Relaxed structures from a DFT study of CF4 adsorbed on Si0.5Ge0.5(100), with OH on each dimer's Si and H on its Ge, on alternate sides of the row

They can include metastable forms and reference structures, such as a clean host or a free molecule. Learned potentials proposed many of the starting structures, and made any amorphous part.

A slab (CF4Ge28H24O4Si28), relaxed in r2SCAN+rVV10 with the first 32 atoms held:
89
Lattice="11.0667 0 0 0 11.0667 0 0 0 28" pbc="T T F"
H 3.598 0.842 5.015
H 9.121 0.841 5.006
H 4.704 1.916 5.021
H 10.257 1.954 5.036
H 0.807 3.582 5.037
H 6.372 3.599 5.017
H 1.93 4.685 5.029
H 7.483 4.721 5.046
H 9.133 6.326 5.044
H 3.584 6.371 5
H 4.724 7.489 5.036
H 10.237 7.505 5.044
H 0.831 9.102 5.049
H 6.342 9.119 5.042
H 1.928 10.234 5.017
H 7.467 10.225 5.018
Ge 2.767 0 5.959
Ge 8.3 0 5.959
Si 0 2.767 5.959
Ge 5.533 2.767 5.959
Ge 2.767 5.533 5.959
Si 8.3 5.533 5.959
Si 0 8.3 5.959
Si 5.533 8.3 5.959
Si 1.383 1.383 7.343
Ge 6.917 1.383 7.343
Si 4.15 4.15 7.343
Ge 9.683 4.15 7.343
Si 1.383 6.917 7.343
Si 6.917 6.917 7.343
Ge 4.15 9.683 7.343
Ge 9.683 9.683 7.343
Si 2.723 2.81 8.675
Si 0.049 5.517 8.703
Ge 5.535 5.53 8.721
Ge 2.754 8.275 8.743
Si 8.257 8.305 8.688
Si 5.545 11.052 8.715
Ge 0.002 0.039 8.761
Ge 8.333 2.738 8.786
Ge 4.115 1.391 9.991
Ge 9.665 6.905 9.988
Si 1.371 4.136 10.132
Si 6.932 4.157 10.061
Si 1.398 9.694 10.064
Si 9.719 1.394 10.222
Ge 4.162 6.913 10.219
Ge 6.902 9.669 10.163
Ge 5.529 2.782 11.381
Si 8.283 5.538 11.352
Ge 11.053 8.32 11.382
Si 2.771 11.054 11.36
Si 0.041 2.766 11.563
Ge 2.729 5.495 11.624
Si 5.535 8.304 11.629
Ge 8.337 11.06 11.624
Si 1.453 1.295 12.811
Ge 9.639 4.225 12.837
Si 6.986 6.84 12.825
Si 4.081 9.76 12.838
Ge 6.831 1.426 12.93
Si 9.762 9.616 12.915
Ge 4.218 4.087 12.974
Ge 1.288 6.979 12.953
Si 5.006 0.428 14.115
Ge 3.263 2.163 14.141
Ge 7.784 3.317 14.142
Si 6.076 5.082 14.118
Si 10.513 6.021 14.141
Ge 8.794 7.776 14.107
Ge 2.247 8.898 14.122
Si 0.48 10.616 14.074
H 8.358 8.127 15.544
H 2.825 2.484 15.584
H 8.188 2.98 15.589
H 2.64 8.587 15.577
O 5.379 10.934 15.633
O 0.001 11.061 15.6
O 10.79 5.45 15.669
O 5.677 5.527 15.668
F 2.802 5.712 15.875
H 0.575 0.607 16.067
H 6.235 6.198 16.072
H 5.917 0.442 16.184
H 0.161 6.032 16.296
C 2.973 5.839 17.179
F 3.826 6.811 17.441
F 3.405 4.704 17.691
F 1.794 6.147 17.736

A slab (CF4Ge28H24O4Si28), relaxed in r2SCAN+rVV10 with the first 32 atoms held:
89
Lattice="11.0667 0 0 0 11.0667 0 0 0 28" pbc="T T F"
H 3.598 0.842 5.015
H 9.121 0.841 5.006
H 4.704 1.916 5.021
H 10.257 1.954 5.036
H 0.807 3.582 5.037
H 6.372 3.599 5.017
H 1.93 4.685 5.029
H 7.483 4.721 5.046
H 9.133 6.326 5.044
H 3.584 6.371 5
H 4.724 7.489 5.036
H 10.237 7.505 5.044
H 0.831 9.102 5.049
H 6.342 9.119 5.042
H 1.928 10.234 5.017
H 7.467 10.225 5.018
Ge 2.767 0 5.959
Ge 8.3 0 5.959
Si 0 2.767 5.959
Ge 5.533 2.767 5.959
Ge 2.767 5.533 5.959
Si 8.3 5.533 5.959
Si 0 8.3 5.959
Si 5.533 8.3 5.959
Si 1.383 1.383 7.343
Ge 6.917 1.383 7.343
Si 4.15 4.15 7.343
Ge 9.683 4.15 7.343
Si 1.383 6.917 7.343
Si 6.917 6.917 7.343
Ge 4.15 9.683 7.343
Ge 9.683 9.683 7.343
Si 2.723 2.808 8.674
Si 0.046 5.518 8.703
Ge 5.539 5.527 8.722
Ge 2.754 8.275 8.741
Si 8.257 8.306 8.688
Si 5.549 11.051 8.714
Ge 11.065 0.042 8.761
Ge 8.333 2.737 8.788
Ge 4.119 1.39 9.987
Ge 9.662 6.907 9.992
Si 1.363 4.13 10.128
Si 6.935 4.155 10.068
Si 1.394 9.696 10.058
Si 9.714 1.393 10.228
Ge 4.167 6.915 10.214
Ge 6.911 9.676 10.166
Ge 5.534 2.772 11.385
Si 8.284 5.538 11.361
Ge 11.046 8.331 11.38
Si 2.771 11.053 11.35
Si 0.033 2.764 11.569
Ge 2.728 5.491 11.602
Si 5.545 8.307 11.623
Ge 8.339 11.065 11.647
Si 1.453 1.288 12.803
Si 6.987 6.846 12.831
Si 4.087 9.759 12.82
Ge 9.634 4.224 12.856
Ge 1.292 6.975 12.921
Si 9.77 9.617 12.938
Ge 6.826 1.43 12.96
Ge 4.21 4.087 12.954
Si 4.981 0.426 14.121
Ge 3.253 2.171 14.129
Si 6.038 5.103 14.116
Si 10.538 6.024 14.137
Ge 8.803 7.766 14.119
Ge 2.272 8.87 14.104
Si 0.519 10.596 14.077
Ge 7.758 3.345 14.158
H 2.811 2.493 15.572
H 8.158 3.034 15.611
O 5.564 5.552 15.641
H 8.367 8.11 15.556
H 2.668 8.532 15.553
O 5.28 10.906 15.641
O 0.119 11.039 15.629
O 10.891 5.484 15.664
F 8.339 0.152 15.876
H 0.718 0.592 16.055
H 6.12 6.194 16.092
H 0.352 6.066 16.218
H 5.716 0.422 16.268
C 8.522 0.25 17.18
F 9.351 1.238 17.458
F 8.992 10.182 17.659
F 7.341 0.509 17.757

A slab (CF4Ge28H24O4Si28), relaxed in r2SCAN+rVV10 with the first 32 atoms held:
89
Lattice="11.0667 0 0 0 11.0667 0 0 0 28" pbc="T T F"
H 3.598 0.842 5.015
H 9.121 0.841 5.006
H 4.704 1.916 5.021
H 10.257 1.954 5.036
H 0.807 3.582 5.037
H 6.372 3.599 5.017
H 1.93 4.685 5.029
H 7.483 4.721 5.046
H 9.133 6.326 5.044
H 3.584 6.371 5
H 4.724 7.489 5.036
H 10.237 7.505 5.044
H 0.831 9.102 5.049
H 6.342 9.119 5.042
H 1.928 10.234 5.017
H 7.467 10.225 5.018
Ge 2.767 0 5.959
Ge 8.3 0 5.959
Si 0 2.767 5.959
Ge 5.533 2.767 5.959
Ge 2.767 5.533 5.959
Si 8.3 5.533 5.959
Si 0 8.3 5.959
Si 5.533 8.3 5.959
Si 1.383 1.383 7.343
Ge 6.917 1.383 7.343
Si 4.15 4.15 7.343
Ge 9.683 4.15 7.343
Si 1.383 6.917 7.343
Si 6.917 6.917 7.343
Ge 4.15 9.683 7.343
Ge 9.683 9.683 7.343
Si 2.722 2.807 8.674
Si 0.046 5.517 8.703
Ge 5.537 5.533 8.72
Ge 2.756 8.276 8.742
Si 8.255 8.303 8.689
Si 5.547 11.048 8.715
Ge 0.005 0.041 8.761
Ge 8.333 2.739 8.786
Ge 4.114 1.384 9.988
Ge 9.659 6.903 9.993
Si 1.367 4.133 10.128
Si 6.937 4.164 10.06
Si 1.402 9.696 10.064
Si 9.718 1.395 10.221
Ge 4.166 6.919 10.22
Ge 6.901 9.664 10.167
Ge 5.528 2.785 11.363
Si 8.278 5.541 11.37
Ge 11.05 8.326 11.372
Si 2.777 11.05 11.37
Si 0.037 2.766 11.564
Ge 2.729 5.495 11.607
Si 5.539 8.3 11.646
Ge 8.34 11.056 11.62
Si 1.45 1.294 12.809
Ge 6.83 1.43 12.907
Ge 9.642 4.225 12.851
Si 6.982 6.836 12.861
Ge 1.287 6.978 12.928
Si 9.762 9.611 12.916
Si 4.089 9.761 12.862
Ge 4.222 4.093 12.952
Si 5.006 0.461 14.11
Ge 3.256 2.181 14.123
Ge 7.788 3.297 14.144
Si 6.083 5.048 14.139
Si 10.528 6.029 14.141
Ge 8.8 7.777 14.124
Ge 2.24 8.888 14.119
Si 0.478 10.615 14.073
H 2.83 2.503 15.57
H 8.181 2.947 15.589
H 8.391 8.144 15.56
H 2.605 8.54 15.575
O 0.002 11.057 15.601
O 5.789 5.373 15.735
O 10.871 5.48 15.667
O 5.409 11.055 15.651
H 5.378 6.217 15.941
H 0.563 0.624 16.057
H 5.972 0.596 16.139
F 5.36 8.254 16.24
H 0.101 6.131 16.308
C 5.419 8.614 17.523
F 6.509 9.325 17.734
F 4.349 9.314 17.837
F 5.459 7.513 18.264
